Relaxed structures: P42/mnm TiO2(110) on Fm-3m NaI(110)

3 cells of TiO2(110) on 2 of NaI(110), with [1-10] along [001]; the film is strained by +1.7% and −1.7% in the plane and −0.4% along its normal. The learned potential PET-MAD placed the film on the substrate, for up to three pairs of terminations. DFT then relaxed up to 6 Å on each side of the interface, with the rest of the substrate held and the rest of the film rigid, and the same atoms of each slab alone.

The interface (16 I, 16 Na, 72 O and 36 Ti atoms), relaxed in r2SCAN+rVV10:
140
Lattice="0 6.3809 0 -9.0239 0 0 0 0 50.4" pbc="T T F"
I -6.766 0.002 7.027
I -2.254 0.002 7.027
Na -6.771 3.196 7.287
Na -2.259 3.196 7.287
Na -9.019 0.003 9.218
Na -4.507 0.003 9.218
I -4.513 3.192 9.349
I -0.001 3.192 9.349
I -6.768 0 11.57
I -2.256 0 11.57
Na -6.768 3.19 11.57
Na -2.256 3.19 11.57
Na -4.512 0 13.826
Na 0 0 13.826
I -4.512 3.19 13.826
I 0 3.19 13.826
I -6.768 0 16.082
I -2.256 0 16.082
Na -6.768 3.19 16.082
Na -2.256 3.19 16.082
Na -4.512 0.002 18.292
Na -0.001 0.001 18.317
I -4.513 3.192 18.327
I -9.021 3.192 18.381
I -6.732 0.003 20.538
I -2.293 0.003 20.535
Na -6.74 3.194 20.665
Na -2.278 3.194 20.652
Na -0.002 0.005 22.534
Na -4.518 0.004 22.805
I -4.493 3.195 22.843
I -0.007 3.196 22.943
O -5.997 0.005 24.731
O -3.065 0.005 24.741
O -0.016 0.005 24.741
Ti -7.471 0.004 25.802
Ti -1.501 0.005 25.811
Ti -4.486 0.005 25.9
O -7.536 1.982 25.878
O -1.553 1.982 25.873
O -7.537 4.409 25.878
O -1.553 4.409 25.873
O -4.547 1.976 25.969
Ti -0.023 3.195 26.04
O -4.547 4.415 25.968
Ti -6.034 3.194 26.165
Ti -3.042 3.196 26.155
O -6.088 0.005 27.27
O -3.039 0.004 27.276
O -0.063 0.005 27.259
O -0.044 3.192 27.914
O -6.069 3.193 27.959
O -3.038 3.194 27.954
Ti -6.044 6.37 29.14
Ti -3.029 6.368 29.148
Ti -0.025 6.367 29.105
O -7.567 1.273 29.213
O -4.559 1.273 29.209
O -1.551 1.273 29.218
O -7.565 5.114 29.212
O -4.557 5.114 29.208
O -1.549 5.114 29.217
Ti -7.57 3.177 29.273
Ti -4.541 3.178 29.329
Ti -1.513 3.176 29.259
O -6.059 3.194 30.475
O -3.051 3.194 30.475
O -0.043 3.194 30.475
O -6.059 0.004 31.174
O -3.051 0.004 31.174
O -0.043 0.004 31.174
Ti -7.563 0.004 32.441
Ti -4.555 0.004 32.441
Ti -1.547 0.004 32.441
O -7.563 1.946 32.441
O -4.555 1.946 32.441
O -1.547 1.946 32.441
Ti -6.059 3.194 32.441
Ti -3.051 3.194 32.441
Ti -0.043 3.194 32.441
O -7.563 4.442 32.441
O -4.555 4.442 32.441
O -1.547 4.442 32.441
O -6.059 0.004 33.707
O -3.051 0.004 33.707
O -0.043 0.004 33.707
O -6.059 3.194 34.406
O -3.051 3.194 34.406
O -0.043 3.194 34.406
Ti -6.059 0.004 35.672
Ti -3.051 0.004 35.672
Ti -0.043 0.004 35.672
O -7.563 1.252 35.672
O -4.555 1.252 35.672
O -1.547 1.252 35.672
Ti -7.563 3.194 35.672
Ti -4.555 3.194 35.672
Ti -1.547 3.194 35.672
O -7.563 5.137 35.672
O -4.555 5.137 35.672
O -1.547 5.137 35.672
O -6.059 3.194 36.938
O -3.051 3.194 36.938
O -0.043 3.194 36.938
O -6.059 0.004 37.638
O -3.051 0.004 37.638
O -0.043 0.004 37.638
Ti -7.566 0.001 38.795
Ti -4.558 0.001 38.795
Ti -1.55 0.001 38.795
O -7.563 1.916 38.927
O -4.555 1.916 38.927
O -1.547 1.916 38.927
O -7.563 4.47 38.924
O -4.555 4.47 38.924
O -1.547 4.47 38.924
Ti -6.055 3.192 39.035
Ti -3.047 3.192 39.035
Ti -0.039 3.192 39.035
O -6.058 0 40.158
O -3.05 0 40.158
O -0.042 0 40.158
O -6.059 3.2 40.874
O -3.051 3.2 40.874
O -0.043 3.2 40.874
Ti -6.056 0.005 41.942
Ti -3.048 0.005 41.942
Ti -0.04 0.005 41.942
O -7.553 1.203 42.262
O -4.545 1.203 42.262
O -1.537 1.203 42.262
O -7.554 5.186 42.275
O -4.546 5.186 42.275
O -1.538 5.186 42.275
Ti -7.538 3.197 42.366
Ti -4.53 3.197 42.366
Ti -1.522 3.197 42.366
O -6.045 3.19 43.406
O -3.036 3.19 43.406
O -0.028 3.19 43.406

The strained slab of P42/mnm TiO2(110) alone (72 O and 36 Ti atoms), relaxed in r2SCAN+rVV10:
108
Lattice="0 6.3809 0 -9.0239 0 0 0 0 32" pbc="T T F"
O -6.033 6.377 6.655
O -3.025 6.377 6.655
O -0.017 6.377 6.655
Ti -7.537 6.379 7.694
Ti -4.529 6.379 7.694
Ti -1.521 6.379 7.694
O -7.537 1.99 7.78
O -4.529 1.99 7.78
O -1.521 1.99 7.78
O -7.537 4.385 7.782
O -4.529 4.385 7.782
O -1.521 4.385 7.782
Ti -6.034 3.188 8.101
Ti -3.026 3.188 8.101
Ti -0.018 3.188 8.101
O -6.033 6.379 9.19
O -3.025 6.379 9.19
O -0.017 6.379 9.19
O -6.033 3.187 9.889
O -3.025 3.187 9.889
O -0.017 3.187 9.889
Ti -6.034 6.378 11.029
Ti -3.026 6.378 11.029
Ti -0.018 6.378 11.029
O -7.537 1.273 11.142
O -4.529 1.273 11.142
O -1.521 1.273 11.142
O -7.537 5.102 11.141
O -4.529 5.102 11.141
O -1.521 5.102 11.141
Ti -7.539 3.188 11.253
Ti -4.531 3.188 11.253
Ti -1.523 3.188 11.253
O -6.034 3.188 12.418
O -3.026 3.188 12.418
O -0.018 3.188 12.418
O -6.034 6.378 13.117
O -3.026 6.378 13.117
O -0.018 6.378 13.117
O -7.538 1.94 14.383
O -4.53 1.94 14.383
O -1.522 1.94 14.383
Ti -6.034 3.188 14.383
Ti -3.026 3.188 14.383
Ti -0.018 3.188 14.383
O -7.538 4.436 14.383
O -4.53 4.436 14.383
O -1.522 4.436 14.383
Ti -7.538 6.378 14.383
Ti -4.53 6.378 14.383
Ti -1.522 6.378 14.383
O -6.034 6.378 15.649
O -3.026 6.378 15.649
O -0.018 6.378 15.649
O -6.034 3.188 16.349
O -3.026 3.188 16.349
O -0.018 3.188 16.349
O -7.538 1.245 17.615
O -4.53 1.245 17.615
O -1.522 1.245 17.615
Ti -7.538 3.188 17.615
Ti -4.53 3.188 17.615
Ti -1.522 3.188 17.615
O -7.538 5.131 17.615
O -4.53 5.131 17.615
O -1.522 5.131 17.615
Ti -6.034 6.378 17.615
Ti -3.026 6.378 17.615
Ti -0.018 6.378 17.615
O -6.034 3.188 18.881
O -3.026 3.188 18.881
O -0.018 3.188 18.881
O -6.034 6.378 19.581
O -3.026 6.378 19.581
O -0.018 6.378 19.581
Ti -7.54 6.376 20.738
Ti -4.532 6.376 20.738
Ti -1.524 6.376 20.738
O -7.538 1.91 20.87
O -4.53 1.91 20.87
O -1.522 1.91 20.87
O -7.537 4.464 20.866
O -4.529 4.464 20.866
O -1.522 4.464 20.866
Ti -6.029 3.186 20.978
Ti -3.021 3.186 20.978
Ti -0.013 3.186 20.978
O -6.033 6.375 22.101
O -3.025 6.375 22.101
O -0.017 6.375 22.101
O -6.034 3.193 22.817
O -3.026 3.193 22.817
O -0.018 3.193 22.817
Ti -6.03 6.379 23.885
Ti -3.022 6.379 23.885
Ti -0.015 6.379 23.885
O -7.527 1.197 24.205
O -4.519 1.197 24.205
O -1.511 1.197 24.205
O -7.528 5.18 24.218
O -4.52 5.18 24.218
O -1.512 5.18 24.218
Ti -7.512 3.191 24.309
Ti -4.504 3.191 24.309
Ti -1.496 3.191 24.309
O -6.019 3.184 25.349
O -3.011 3.184 25.349
O -0.003 3.184 25.349
